Relaxed structures: Cmce P(010) on P31c Si3N4(10-10)

3 cells of P(010) on 1 of Si3N4(10-10), with [10-1] along [0001]; the film is strained by +1.7% and −3.3% in the plane and +0.9% along its normal. The learned potential PET-MAD placed the film on the substrate, for up to three pairs of terminations. DFT then relaxed up to 6 Å on each side of the interface, with the rest of the substrate held and the rest of the film rigid, and the same atoms of each slab alone.

The interface (N48P60Si36), relaxed in r2SCAN+rVV10:
144
Lattice="5.6136 0 0 0 7.7442 0 0 0 60.48" pbc="T T F"
Si 5.57 0.753 7.832
N 1.598 1.053 7.974
N 2.188 3.832 8.109
N 4.275 1.631 8.304
N 0.08 6.882 8.323
Si 2.639 2.337 8.456
N 2.951 6.314 8.68
Si 1.681 7.311 8.934
Si 2.659 4.718 9.424
Si 4.455 6.425 9.443
Si 4.406 1.581 10.122
N 4.346 4.861 10.119
N 2.893 2.305 10.273
N 0.167 2.429 10.611
N 1.585 7.73 10.604
N 4.462 7.704 10.617
N 1.467 4.974 10.737
Si 5.582 4.106 11.049
Si 1.6 1.611 11.135
Si 1.617 6.413 11.687
Si 4.442 7.4 12.29
N 0.223 6.506 12.709
N 3.018 6.502 12.686
N 5.298 3.872 12.781
N 1.53 1.687 12.856
N 4.337 1.158 13.161
Si 5.612 2.301 13.432
Si 5.612 5.221 13.816
Si 2.806 1.349 13.981
Si 2.806 6.173 14.365
N 1.53 5.03 14.636
N 4.337 5.559 14.941
N 2.491 0 15.016
N 3.025 2.628 15.139
N 0.218 2.664 15.118
Si 1.64 3.558 15.552
Si 4.447 2.557 16.131
Si 2.806 0.222 16.702
Si 4.447 5.501 16.674
N 4.337 1.028 16.947
N 3.025 6.324 17.231
N 1.644 3.872 17.252
N 4.45 3.872 17.252
N 0.218 6.324 17.273
N 1.53 1.028 17.557
Si 5.612 0.222 17.801
Si 1.64 5.501 17.83
Si 1.64 2.557 18.373
Si 4.447 3.558 18.951
N 0.218 2.628 19.365
N 3.025 2.664 19.386
N 5.298 0 19.487
N 1.53 5.559 19.563
N 4.337 5.03 19.868
Si 5.612 6.173 20.138
Si 5.612 1.349 20.522
Si 2.806 5.221 20.688
Si 2.806 2.301 21.072
N 1.53 1.158 21.343
N 4.359 1.722 21.651
N 2.512 3.884 21.758
N 0.212 6.504 21.82
N 3.033 6.508 21.801
Si 1.637 7.402 22.225
Si 4.425 6.418 22.826
Si 4.423 1.631 23.377
Si 2.778 4.112 23.482
N 4.273 4.985 23.804
N 4.395 -0.001 23.894
N 2.993 2.443 23.909
N 1.658 7.707 23.895
N 0.112 2.316 24.251
Si 1.644 1.576 24.439
N 1.539 4.873 24.414
Si 5.481 4.727 25.095
Si 1.647 6.452 25.09
Si 4.449 7.336 25.569
N 0.121 6.326 25.841
Si 5.475 2.28 26.036
N 1.492 1.6 26.21
N 2.887 6.872 26.199
N 5.062 3.805 26.439
N 4.368 1.067 26.509
Si 2.743 0.722 26.896
P 4.053 3.357 29.01
P 4.297 5.531 29.002
P 2.102 5.827 29.043
P 0.587 2.915 29.142
P 2.302 0.254 29.162
P 0.192 0.762 29.219
P 3.118 0.815 31.211
P 3.398 2.961 31.172
P 1.453 5.505 31.198
P 4.898 5.865 31.17
P 5.224 0.279 31.322
P 1.236 3.336 31.257
P 1.667 1.769 34.472
P 5.138 2.195 34.482
P 5.409 4.351 34.472
P 3.266 4.777 34.482
P 3.538 6.932 34.472
P 1.395 7.358 34.482
P 4.474 1.765 36.598
P 2.333 2.193 36.588
P 2.603 4.347 36.598
P 0.462 4.774 36.588
P 0.731 6.928 36.598
P 4.204 7.356 36.588
P 2.602 0.479 39.851
P 0.46 0.905 39.861
P 0.731 3.06 39.851
P 4.202 3.486 39.861
P 4.473 5.641 39.851
P 2.331 6.067 39.861
P 5.409 0.475 41.977
P 3.269 0.902 41.967
P 3.538 3.056 41.977
P 1.397 3.484 41.967
P 1.667 5.637 41.977
P 5.14 6.065 41.967
P 1.667 1.769 45.23
P 5.138 2.195 45.24
P 5.409 4.351 45.23
P 3.266 4.777 45.24
P 3.538 6.932 45.23
P 1.395 7.358 45.24
P 2.333 2.193 47.346
P 0.462 4.774 47.346
P 4.204 7.356 47.346
P 4.474 1.765 47.356
P 2.603 4.347 47.356
P 0.731 6.928 47.356
P 2.583 0.466 50.582
P 0.445 0.894 50.593
P 0.712 3.047 50.582
P 4.187 3.475 50.593
P 4.455 5.628 50.582
P 2.316 6.056 50.593
P 5.386 0.464 52.689
P 3.253 0.896 52.674
P 3.515 3.046 52.689
P 1.382 3.478 52.674
P 1.643 5.627 52.689
P 5.124 6.059 52.674

The strained slab of Cmce P(010) alone (P60), relaxed in r2SCAN+rVV10:
60
Lattice="5.6136 0 0 0 7.7442 0 0 0 38.4" pbc="T T F"
P 2.473 0.357 7.408
P 0.331 0.78 7.417
P 0.603 2.938 7.408
P 4.074 3.362 7.418
P 4.345 5.52 7.407
P 2.203 5.944 7.417
P 5.285 0.359 9.532
P 3.136 0.78 9.52
P 3.413 2.941 9.532
P 1.264 3.361 9.52
P 1.542 5.522 9.531
P 5.007 5.942 9.52
P 1.67 1.741 12.76
P 5.141 2.167 12.769
P 5.412 4.322 12.76
P 3.27 4.748 12.769
P 3.541 6.904 12.76
P 1.399 7.33 12.769
P 4.477 1.737 14.885
P 2.337 2.165 14.875
P 2.606 4.318 14.885
P 0.465 4.746 14.875
P 0.735 6.9 14.885
P 4.208 7.328 14.875
P 2.606 0.45 18.139
P 0.463 0.876 18.148
P 0.735 3.032 18.139
P 4.205 3.458 18.148
P 4.477 5.613 18.139
P 2.334 6.039 18.148
P 5.413 0.446 20.264
P 3.272 0.874 20.254
P 3.542 3.028 20.264
P 1.401 3.455 20.254
P 1.67 5.609 20.264
P 5.143 6.037 20.254
P 1.67 1.741 23.518
P 5.141 2.167 23.527
P 5.412 4.322 23.518
P 3.27 4.748 23.527
P 3.541 6.904 23.518
P 1.399 7.33 23.527
P 4.477 1.737 25.643
P 2.337 2.165 25.633
P 2.606 4.318 25.643
P 0.465 4.746 25.633
P 0.735 6.9 25.643
P 4.208 7.328 25.633
P 2.587 0.437 28.869
P 0.448 0.865 28.881
P 0.716 3.019 28.869
P 4.191 3.447 28.881
P 4.458 5.6 28.869
P 2.319 6.028 28.881
P 5.389 0.436 30.977
P 3.256 0.868 30.961
P 3.518 3.017 30.977
P 1.385 3.45 30.961
P 1.647 5.599 30.977
P 5.128 6.031 30.961

The interface (N48P60Si36), relaxed in r2SCAN+rVV10:
144
Lattice="5.6136 0 0 0 7.7442 0 0 0 60.48" pbc="T T F"
N 0.843 6.242 7.709
N 1.518 1.291 7.892
N 2.784 3.973 8.29
Si 0.678 0.008 8.399
Si 1.839 5.329 8.591
Si 1.753 2.566 8.901
Si 4.159 3.574 9.559
N 0.137 2.799 9.796
N 5.445 0 9.942
N 3.015 2.407 10.098
N 1.544 5.553 10.265
N 4.273 5.07 10.463
Si 5.596 6.179 10.719
Si 5.58 1.431 10.987
Si 2.796 5.232 11.382
Si 2.785 2.238 11.748
N 1.443 1.181 11.961
N 4.348 1.651 12.248
N 2.494 3.848 12.352
N 0.181 6.541 12.406
N 2.994 6.516 12.501
Si 1.587 7.454 12.863
Si 4.447 6.429 13.448
Si 4.447 1.629 13.992
Si 2.806 4.094 14.02
N 4.337 4.9 14.265
N 3.025 2.452 14.549
N 1.644 0 14.57
N 4.45 0 14.57
N 0.218 2.452 14.591
N 1.53 4.9 14.875
Si 1.64 1.629 15.148
Si 5.612 4.094 15.119
Si 1.64 6.429 15.691
Si 4.447 7.431 16.269
N 0.218 6.5 16.683
N 3.025 6.536 16.704
N 5.298 3.872 16.805
N 1.53 1.687 16.881
N 4.337 1.158 17.186
Si 5.612 2.301 17.456
Si 5.612 5.221 17.84
Si 2.806 1.349 18.006
Si 2.806 6.173 18.39
N 1.53 5.03 18.66
N 2.491 0 19.041
N 4.337 5.559 18.965
N 0.218 2.664 19.142
N 3.025 2.628 19.164
Si 1.64 3.558 19.577
Si 4.447 2.557 20.155
Si 2.806 0.222 20.727
Si 4.447 5.501 20.698
N 4.337 1.028 20.971
N 1.644 3.872 21.276
N 4.45 3.872 21.276
N 0.218 6.324 21.297
N 3.025 6.324 21.255
N 1.53 1.028 21.581
Si 5.612 0.222 21.826
Si 1.64 5.501 21.855
Si 1.65 2.557 22.405
Si 4.452 3.547 22.976
N 0.234 2.637 23.395
N 3.026 2.661 23.448
N 5.311 0.031 23.524
N 1.49 5.526 23.57
N 4.314 5.024 23.862
Si 5.583 6.176 24.132
Si 0.029 1.382 24.575
Si 2.783 5.22 24.672
Si 2.821 2.331 25.154
N 1.535 1.192 25.454
N 4.417 1.841 25.73
N 3.018 6.585 25.67
N 2.469 3.911 25.791
N 0.175 6.529 25.812
Si 1.623 7.383 26.283
Si 4.353 6.542 26.75
Si 4.569 1.734 27.479
Si 2.721 4.145 27.486
N 4.102 5.132 27.739
N 4.291 0.101 27.853
N 3.157 2.58 28.08
P 1.47 7.278 28.503
P 1.166 5.131 28.817
P 0.387 2.631 29.117
P 2.447 1.847 29.44
P 4.578 5.515 29.358
P 3.491 7.52 29.435
P 1.606 5.237 31.111
P 5.38 2.01 31.214
P 3.725 4.697 31.237
P 5.227 7.615 31.335
P 3.271 2.591 31.373
P 1.787 7.331 31.501
P 3.541 0.766 34.551
P 1.398 1.192 34.561
P 1.67 3.347 34.551
P 5.141 3.773 34.561
P 5.412 5.928 34.551
P 3.269 6.354 34.561
P 0.734 0.761 36.677
P 4.207 1.189 36.667
P 4.477 3.343 36.677
P 2.336 3.771 36.667
P 2.606 5.924 36.677
P 0.465 6.352 36.667
P 2.605 2.056 39.93
P 0.463 2.482 39.94
P 0.734 4.638 39.93
P 4.205 5.064 39.94
P 4.476 7.219 39.93
P 2.334 7.645 39.94
P 3.272 2.48 42.046
P 1.401 5.061 42.046
P 5.143 7.643 42.046
P 5.412 2.052 42.056
P 3.541 4.634 42.056
P 1.67 7.215 42.056
P 3.541 0.766 45.309
P 1.398 1.192 45.319
P 1.67 3.347 45.309
P 5.141 3.773 45.319
P 5.412 5.928 45.309
P 3.269 6.354 45.319
P 0.734 0.761 47.435
P 4.207 1.189 47.425
P 4.477 3.343 47.435
P 2.336 3.771 47.425
P 2.606 5.924 47.435
P 0.465 6.352 47.425
P 2.586 2.043 50.661
P 0.448 2.471 50.672
P 0.715 4.625 50.661
P 4.19 5.053 50.672
P 4.458 7.206 50.661
P 2.319 7.634 50.672
P 5.389 2.042 52.768
P 3.256 2.474 52.752
P 3.518 4.623 52.768
P 1.385 5.055 52.752
P 1.647 7.205 52.768
P 5.127 7.637 52.752
